Relaxed surfaces of Th2Ir2Pb (P4/mbm)

Miller indices refer to the conventional cell with roughly a = 7.9 Å, c = 3.8 Å. A slab's termination, or an adsorbate's site, needn't be the most stable one. Unless it was free, the lattice is the bulk crystal's, which may come from another functional.

A (201) slab with N added as an adsorbate (12 Ir, 1 N, 6 Pb and 12 Th atoms), relaxed in RPBE with the first 16 atoms held:
31
Lattice="8.0301 0 0 0 11.0147 0 0 0 22.5647" pbc="T T F"
Ir 6.87 1.756 6.992
Th 5.332 4.164 6.995
Ir 5.175 7.263 6.992
Th 6.713 9.672 6.995
Pb 3.955 0.818 7.057
Pb 0.06 6.326 7.057
Th 1.308 3.085 7.777
Th 2.707 8.592 7.777
Ir 2.942 5.496 7.887
Ir 1.073 11.004 7.887
Ir 7.041 4.297 9.246
Ir 5.004 9.804 9.246
Th 6.585 1.253 9.696
Th 5.46 6.76 9.696
Pb 4.015 3.524 10.032
Pb 0 9.031 10.032
Th 2.558 0.272 10.403
Th 1.449 5.83 10.383
Ir 1.05 2.815 10.752
Ir 3.039 8.233 10.822
Ir 6.986 6.796 12.086
Ir 5.141 1.562 12.168
Th 6.718 3.965 12.271
Th 5.434 9.494 12.454
Pb 4.015 6.26 12.973
Th 2.716 2.892 13.081
Ir 1.202 5.191 13.083
Ir 2.834 10.964 13.071
Th 1.106 8.595 13.169
Pb 7.871 0.93 13.446
N 7.31 9.696 13.648

A (201) slab (12 Ir, 6 Pb and 12 Th atoms), relaxed in RPBE with the first 16 atoms held:
30
Lattice="8.0301 0 0 0 11.0147 0 0 0 22.5647" pbc="T T F"
Ir 6.87 1.756 6.992
Th 5.332 4.164 6.995
Ir 5.175 7.263 6.992
Th 6.713 9.672 6.995
Pb 3.955 0.818 7.057
Pb 0.06 6.326 7.057
Th 1.308 3.085 7.777
Th 2.707 8.592 7.777
Ir 2.942 5.496 7.887
Ir 1.073 11.004 7.887
Ir 7.041 4.297 9.246
Ir 5.004 9.804 9.246
Th 6.585 1.253 9.696
Th 5.46 6.76 9.696
Pb 4.015 3.524 10.032
Pb 0 9.031 10.032
Th 2.569 0.29 10.371
Th 1.446 5.798 10.372
Ir 0.987 2.751 10.818
Ir 3.028 8.258 10.818
Ir 5.082 1.552 12.173
Ir 6.963 7.059 12.173
Th 6.722 3.964 12.291
Th 5.323 9.472 12.291
Pb 7.965 0.735 13.021
Pb 4.08 6.243 13.021
Th 2.695 2.89 13.07
Ir 1.158 5.288 13.075
Th 1.32 8.398 13.07
Ir 2.857 10.796 13.075
